Relaxed crystal structures

HfSnTe4 (Cmc21), relaxed in vdW-DF3-opt2:
{"group": "Cmc2_1", "cell": {"a": 4.044, "b": 16.169, "c": 11.427}, "sites": [["Hf", "4a", 0, 0.1476, 0], ["Sn", "4a", 0, 0.2763, 0.187], ["Te", "4a", 0, 0.1058, 0.7402], ["Te", "4a", 0, 0.2266, 0.4326], ["Te", "4a", 0, 0.4, 0.6841], ["Te", "4a", 0, 0.4858, 0.4733]]}
